Relaxed structures: Fdd2 PtF4(100) on P63/mmc AgCoO2(0001)

1 cell of PtF4(100) on 4 of AgCoO2(0001), with [011] along [1-210]; the film is strained by +3.1% and +3.0% in the plane and −3.1% along its normal. The learned potential PET-MAD placed the film on the substrate, for up to three pairs of terminations. DFT then relaxed up to 6 Å on each side of the interface, with the rest of the substrate held and the rest of the film rigid, and the same atoms of each slab alone.

The interface (16 Ag, 16 Co, 32 F, 32 O and 8 Pt atoms), relaxed in r2SCAN+rVV10:
104
Lattice="2.8529 4.9414 0 -5.7059 0 0 0 0 57.6" pbc="T T F"
Ag -4.272 0.669 7.143
Ag -1.419 0.669 7.143
O -2.853 1.622 8.827
O 0 1.622 8.827
O -1.426 4.153 8.868
O 1.426 4.153 8.868
Co -2.854 0.002 9.823
Co -0.002 0.002 9.823
Co -1.428 2.477 9.769
Co 1.425 2.477 9.769
O -4.281 0.843 10.747
O -1.428 0.843 10.747
O -2.854 3.282 10.73
O -0.001 3.282 10.73
Ag -4.279 0.824 12.839
Ag -1.427 0.824 12.839
Ag -2.853 3.294 12.839
Ag 0 3.294 12.839
O -4.279 0.824 14.941
O -1.427 0.824 14.941
O -2.853 3.294 14.941
O 0 3.294 14.941
Co -2.853 0 15.9
Co 0 0 15.9
Co -1.426 2.471 15.9
Co 1.427 2.471 15.9
O -2.853 1.647 16.859
O 0 1.647 16.859
O -1.427 4.118 16.859
O 1.426 4.118 16.859
Ag -2.853 1.647 18.96
Ag 0 1.647 18.96
Ag -1.427 4.118 18.96
Ag 1.426 4.118 18.96
O -2.853 1.647 21.062
O 0 1.647 21.062
O -1.427 4.118 21.062
O 1.426 4.118 21.062
Co -2.853 0 22.021
Co 0 0 22.021
Co -1.426 2.471 22.021
Co 1.427 2.471 22.021
O -4.279 0.824 22.98
O -1.427 0.824 22.98
O -2.853 3.294 22.98
O 0 3.294 22.98
Ag -4.279 0.824 25.081
Ag -1.427 0.824 25.081
Ag -2.853 3.294 25.081
Ag 0 3.294 25.081
O -1.493 0.849 27.181
O -4.332 0.852 27.18
O -2.917 3.326 27.173
O -0.058 3.33 27.182
Co -0.062 0.032 28.132
Co -1.497 2.503 28.144
Co 1.368 2.502 28.136
Co -2.919 0.033 28.183
O -1.514 4.141 29.041
O -2.922 1.696 29.051
O -0.06 1.683 29.075
O 1.385 4.139 29.089
Ag -3.248 3.721 31.026
Ag 0.01 1.854 31.209
F -0.912 4.245 31.65
F -2.345 1.726 32.038
F 1.398 4.29 33.11
Pt -3.139 0.35 33.153
F -4.808 1.35 33.173
F -1.064 3.786 34.19
F -2.431 1.411 34.647
Pt -2.715 3.333 35.255
F -0.011 0.157 35.879
F -4.152 2.555 36.391
F -1.139 2.461 36.583
F 0.155 4.84 36.555
Pt 0.179 3.331 37.657
F -1.195 4.033 38.748
F -2.623 1.553 38.818
F 0.172 1.601 38.757
F 1.609 4.074 38.794
Pt -1.249 0.856 39.905
F -4.021 2.388 41.025
F -1.155 2.391 41.002
F -2.595 4.933 40.985
F 0.243 4.929 41.033
Pt -4.1 0.86 42.13
F 0.231 1.563 43.221
F -1.254 4.072 43.23
F -2.67 1.603 43.267
F 1.656 4.024 43.291
Pt -2.675 3.327 44.378
F -4.144 2.521 45.446
F -2.653 4.798 45.523
F -1.337 2.545 45.718
F -2.672 0.047 45.965
Pt 0.252 3.241 46.733
F 0.53 1.299 47.347
F 1.931 3.608 47.76
F -0.964 3.8 48.181
Pt -5.56 0.03 48.836
F -1.437 0.982 49.014
F -4.421 1.085 49.865
F -2.894 3.704 50.163

The strained slab of Fdd2 PtF4(100) alone (32 F and 8 Pt atoms), relaxed in r2SCAN+rVV10:
40
Lattice="2.8529 4.9414 0 -5.7059 0 0 0 0 32" pbc="T T F"
F -0.375 4.011 6.883
F -1.881 1.41 7.358
F -4.617 1.284 7.641
Pt -3.126 0.347 8.24
F 1.371 4.09 8.835
F -1.484 3.929 9.223
F -2.992 1.706 9.741
Pt -3.105 3.619 10.273
F -0.305 0.452 10.936
F 1.082 2.951 11.417
F -3.153 0.289 11.577
F -1.784 2.891 11.6
Pt -0.344 3.713 12.656
F -1.719 4.415 13.747
F -3.147 1.935 13.816
F -0.351 1.983 13.756
F 1.086 4.455 13.793
Pt -1.772 1.238 14.904
F -3.133 0.369 16.031
F -0.265 0.373 15.983
F -1.679 2.773 16
F 1.162 2.769 16.023
Pt -4.624 1.242 17.129
F -0.292 1.945 18.22
F -1.778 4.453 18.229
F -3.194 1.985 18.266
F 1.133 4.406 18.289
Pt -3.199 3.708 19.377
F 1.038 2.902 20.444
F -0.324 0.238 20.521
F -1.86 2.927 20.716
F -3.196 0.428 20.964
Pt -0.271 3.623 21.731
F 0.006 1.681 22.346
F 1.407 3.99 22.759
F -1.487 4.182 23.18
Pt -0.378 0.411 23.834
F -1.96 1.364 24.013
F 0.761 1.467 24.863
F 2.288 4.086 25.162
